Relaxed surfaces of Sc5Sb4Se (Immm)

Miller indices refer to the conventional cell with roughly a = 4.1 Å, b = 5.8 Å, c = 20.6 Å. A slab's termination, or an adsorbate's site, needn't be the most stable one. Unless it was free, the lattice is the bulk crystal's, which may come from another functional.

A (105) slab (16 Sb, 20 Sc and 4 Se atoms), relaxed in r2SCAN+rVV10:
40
Lattice="5.7903 0 0 -2.8951 14.4451 0 0 0 23.6981" pbc="T T F"
Sb 0 11.566 7.248
Sb 2.895 2.978 7.341
Sb 2.895 8.653 7.258
Sb 0 0.114 7.364
Sc 2.895 0.044 7.639
Se 0 5.782 7.625
Sc 2.895 11.623 7.588
Sc 0 8.638 7.665
Sc 0 2.983 7.824
Sc 2.895 5.813 7.757
Sc 0 11.594 10.244
Sc 2.895 2.936 10.347
Sc 2.895 8.74 10.298
Sc 0 0.124 10.381
Sc 0 5.757 10.385
Sb 2.895 11.651 10.412
Sb 2.895 0.063 10.459
Se 0 2.935 10.486
Sb 2.895 5.82 10.538
Sb 0 8.681 10.472
Se 0 0.071 13.212
Sb 2.895 2.942 13.239
Sb 2.895 8.769 13.226
Sb 0 11.63 13.16
Sc 0 2.881 13.317
Sb 0 5.799 13.286
Sc 2.895 11.693 13.314
Sc 2.895 0.069 13.351
Sc 0 8.711 13.4
Sc 2.895 5.856 13.454
Sc 0 0.022 15.874
Sc 0 11.637 15.941
Sc 2.895 8.812 16.033
Sc 2.895 2.961 16.059
Sc 0 5.828 16.11
Se 2.895 11.669 16.074
Sb 0 2.891 16.334
Sb 2.895 0.028 16.357
Sb 0 8.797 16.44
Sb 2.895 5.884 16.451

A (010) slab (16 Sb, 20 Sc and 4 Se atoms), relaxed in r2SCAN+rVV10:
40
Lattice="4.0766 0 0 0 20.474 0 0 0 23.5854" pbc="T T F"
Sb 2.038 2.049 7.23
Sb 2.038 18.425 7.23
Sb 2.038 6.242 7.257
Sb 2.038 14.232 7.257
Sc 0 0 7.632
Sc 0 4.126 7.568
Se 2.038 10.237 7.566
Sc 0 16.348 7.568
Sc 0 8.254 7.707
Sc 0 12.22 7.707
Sc 2.038 1.981 10.192
Sc 2.038 18.493 10.192
Se 0 0 10.317
Sc 2.038 6.121 10.274
Sc 2.038 14.353 10.274
Sb 0 4.048 10.386
Sc 2.038 10.237 10.412
Sb 0 16.426 10.386
Sb 0 8.191 10.494
Sb 0 12.283 10.494
Sb 2.038 2.046 13.092
Sb 2.038 18.428 13.092
Sc 0 0 13.174
Sb 2.038 6.189 13.199
Sb 2.038 14.285 13.199
Sc 0 4.116 13.311
Se 2.038 10.237 13.268
Sc 0 16.358 13.311
Sc 0 8.256 13.394
Sc 0 12.218 13.394
Sc 2.038 1.983 15.878
Sc 2.038 18.491 15.878
Se 0 0 16.02
Sc 2.038 6.111 16.018
Sc 2.038 10.237 15.954
Sc 2.038 14.363 16.018
Sb 0 3.995 16.328
Sb 0 16.479 16.328
Sb 0 8.188 16.355
Sb 0 12.286 16.355

A (107) slab (40 Sb, 50 Sc and 10 Se atoms), relaxed in r2SCAN+rVV10:
100
Lattice="5.7903 0 0 0 35.1209 0 0 0 26.7823" pbc="T T F"
Se 2.895 0.194 7.454
Sc 0 0.393 7.622
Sb 2.895 20.515 7.552
Sb 0 3.094 7.715
Sc 0 20.749 7.928
Sc 2.895 2.891 8.067
Sb 0 23.51 8.052
Sb 2.895 5.817 8.166
Sc 2.895 23.359 8.382
Sc 0 5.884 8.561
Sb 2.895 26.287 8.67
Sb 0 8.738 8.804
Sc 0 26.229 8.952
Sc 2.895 8.588 9.077
Sb 0 29.095 9.114
Sb 2.895 11.491 9.267
Sc 2.895 29.011 9.627
Sc 0 11.434 9.768
Se 2.895 31.777 9.866
Se 0 14.169 10.047
Sb 2.895 16.993 10.138
Sc 0 31.72 10.06
Sc 2.895 14.167 10.185
Sb 0 34.617 10.232
Sc 2.895 34.582 10.159
Sc 2.895 19.925 10.435
Sc 0 16.854 10.552
Sb 0 19.838 10.632
Sc 0 2.448 10.766
Sb 2.895 2.361 10.805
Sc 0 22.823 10.996
Sc 2.895 5.28 11.126
Sb 2.895 22.839 11.157
Sb 0 5.295 11.319
Sc 2.895 25.74 11.634
Sb 0 25.665 11.71
Sc 0 8.172 11.779
Sb 2.895 8.099 11.851
Sc 0 28.516 12.09
Sc 2.895 10.939 12.231
Se 2.895 28.49 12.23
Se 0 10.915 12.378
Sc 2.895 31.29 12.604
Sc 0 13.699 12.779
Sb 0 31.321 12.793
Sb 2.895 13.743 12.933
Sc 0 34.228 13.141
Sb 2.895 34.164 13.109
Sc 2.895 16.649 13.186
Sb 0 16.573 13.359
Sb 2.895 19.547 13.423
Sc 2.895 1.893 13.641
Sc 0 19.472 13.596
Sb 0 1.956 13.674
Sb 0 22.378 13.849
Sb 2.895 4.8 13.989
Sc 2.895 22.422 14.004
Sc 0 4.83 14.179
Se 2.895 25.206 14.404
Se 0 7.63 14.552
Sc 0 25.181 14.551
Sc 2.895 7.605 14.693
Sb 0 28.021 14.931
Sc 2.895 27.948 15.004
Sc 0 10.38 15.148
Sb 2.895 10.456 15.072
Sb 2.895 30.826 15.463
Sb 0 13.282 15.625
Sc 0 30.84 15.656
Sc 2.895 13.298 15.786
Sc 2.895 33.672 16.017
Sb 0 33.759 15.977
Sb 2.895 16.282 16.15
Sc 2.895 19.267 16.23
Sc 0 16.195 16.347
Sc 0 1.538 16.624
Sb 2.895 1.503 16.55
Sb 0 19.127 16.644
Sc 0 21.954 16.597
Sc 2.895 4.4 16.722
Se 2.895 21.951 16.735
Se 0 4.343 16.917
Sc 2.895 24.686 17.014
Sc 0 7.11 17.156
Sb 0 24.63 17.516
Sb 2.895 7.025 17.669
Sc 0 27.533 17.706
Sc 2.895 9.892 17.83
Sb 2.895 27.382 17.979
Sb 0 9.833 18.112
Sc 2.895 30.236 18.222
Sc 0 12.761 18.4
Sb 0 30.303 18.616
Sb 2.895 12.611 18.73
Sc 0 33.23 18.715
Sc 2.895 15.371 18.854
Sb 2.895 33.027 19.067
Sc 2.895 0.606 19.16
Sb 0 15.605 19.23
Se 0 0.806 19.329

A (107) slab (20 Sb, 25 Sc and 5 Se atoms), relaxed in r2SCAN+rVV10:
50
Lattice="5.7903 0 0 -2.8951 17.5605 0 0 0 26.3446" pbc="T T F"
Sb 2.895 9.727 7.321
Sc 0 9.924 7.624
Sb 0 12.669 7.788
Sc 2.895 12.486 8.283
Se 2.895 15.253 8.54
Sb 2.895 0.59 8.623
Sc 0 15.329 8.7
Sc 0 0.452 9.041
Sb 0 3.381 9.093
Sc 2.895 3.398 9.453
Sb 2.895 6.276 9.704
Sc 0 6.123 9.975
Sc 2.895 9.108 10.234
Sb 0 9.067 10.302
Sc 0 11.956 10.748
Se 2.895 11.93 10.886
Sc 2.895 14.751 11.255
Sb 0 14.768 11.417
Sc 2.895 0.126 11.649
Sb 0 0.043 11.816
Sc 0 2.941 12.064
Sb 2.895 2.975 12.242
Sc 2.895 5.869 12.679
Sb 0 5.781 12.766
Sc 0 8.623 13.172
Se 2.895 8.623 13.172
Sb 0 11.466 13.578
Sc 2.895 11.378 13.666
Sb 2.895 14.272 14.102
Sc 0 14.306 14.28
Sb 0 17.203 14.528
Sc 2.895 17.121 14.696
Sb 0 2.478 14.928
Sc 2.895 2.495 15.09
Se 2.895 5.316 15.459
Sc 0 5.29 15.597
Sb 0 8.179 16.042
Sc 2.895 8.139 16.11
Sc 0 11.123 16.37
Sb 2.895 10.971 16.641
Sc 2.895 13.848 16.891
Sb 0 13.865 17.252
Sc 0 16.795 17.304
Sc 0 1.917 17.645
Sb 2.895 16.657 17.722
Se 2.895 1.993 17.805
Sc 2.895 4.761 18.062
Sb 0 4.577 18.556
Sc 0 7.323 18.72
Sb 2.895 7.519 19.024

A (011) slab (24 Sb, 30 Sc and 6 Se atoms), relaxed in r2SCAN+rVV10:
60
Lattice="8.1531 0 0 2.0383 10.6385 0 0 0 31.6152" pbc="T T F"
Se 8.163 0.407 7.523
Sb 6.12 7.513 8.296
Sc 3.832 9.28 8.253
Sc 8.404 9.289 8.257
Sb 2.037 7.2 8.423
Sc 4.158 5.483 9.284
Sc 8.074 5.464 9.26
Sb 6.096 3.426 9.517
Sb 2.059 3.49 9.528
Sc 8.179 1.51 10.03
Sc 4.056 1.723 10.547
Sb 4.106 10.262 10.85
Sb 8.128 10.279 10.847
Sc 6.118 8.219 11.293
Sc 2.04 8.21 11.351
Sb 4.082 6.239 11.979
Sb 8.151 6.243 11.959
Sc 2.014 4.217 12.441
Sc 6.14 4.217 12.437
Se 8.153 2.344 12.994
Se 4.076 2.383 13.119
Sc 2.023 0.486 13.626
Sc 6.129 0.485 13.628
Sb 2.038 9.101 14.088
Sb 6.116 9.105 14.077
Sc 4.082 7.12 14.733
Sc 8.148 7.12 14.733
Sb 2.039 5.102 15.204
Sb 6.114 5.096 15.204
Sc 8.155 3.137 15.755
Sc 4.075 3.166 15.86
Sb 2.038 1.201 16.411
Sb 6.115 1.206 16.411
Sc 2.032 9.822 16.882
Sc 6.12 9.821 16.882
Sb 4.077 7.841 17.528
Sb 8.152 7.837 17.538
Sc 2.053 5.817 17.989
Sc 6.1 5.818 17.987
Se 8.153 3.92 18.496
Se 4.077 3.959 18.621
Sc 2.063 2.086 19.174
Sc 6.089 2.086 19.179
Sb 8.148 0.064 19.637
Sb 4.078 0.06 19.656
Sc 4.075 8.732 20.264
Sc 8.15 8.723 20.323
Sb 2.009 6.679 20.765
Sb 6.14 6.663 20.768
Sc 8.174 4.58 21.069
Sc 4.05 4.793 21.585
Sb 2.018 2.812 22.087
Sb 6.133 2.877 22.098
Sc 8.071 0.82 22.331
Sc 4.156 0.839 22.355
Sb 4.078 9.742 23.192
Sb 8.148 9.428 23.32
Sc 2.283 7.661 23.362
Sc 5.864 7.652 23.358
Se 4.067 5.896 24.092

A (103) slab (12 Sb, 15 Sc and 3 Se atoms), relaxed in r2SCAN+rVV10:
30
Lattice="5.7903 0 0 -2.8951 11.9242 0 0 0 24.7643" pbc="T T F"
Sb 2.895 1.189 7.139
Sc 0 1.046 7.54
Sb 2.895 10.24 7.989
Sc 0 10.434 8.38
Se 0 7.738 9.075
Sc 2.895 7.73 9.258
Sb 2.895 4.948 9.399
Sc 0 5.144 9.802
Sc 2.895 2.083 9.949
Sb 0 2.204 10.13
Sc 2.895 11.246 10.894
Sb 0 11.243 11.07
Sc 0 8.408 11.767
Sb 2.895 8.501 11.942
Se 0 5.653 12.382
Sc 2.895 5.653 12.382
Sb 2.895 2.805 12.822
Sc 0 2.898 12.998
Sb 0 0.063 13.694
Sc 2.895 0.06 13.871
Sb 0 9.101 14.635
Sc 2.895 9.222 14.816
Sc 0 6.161 14.962
Sb 2.895 6.358 15.365
Sc 2.895 3.576 15.507
Se 0 3.567 15.689
Sc 0 0.872 16.384
Sb 2.895 1.065 16.775
Sc 0 10.26 17.224
Sb 2.895 10.117 17.625
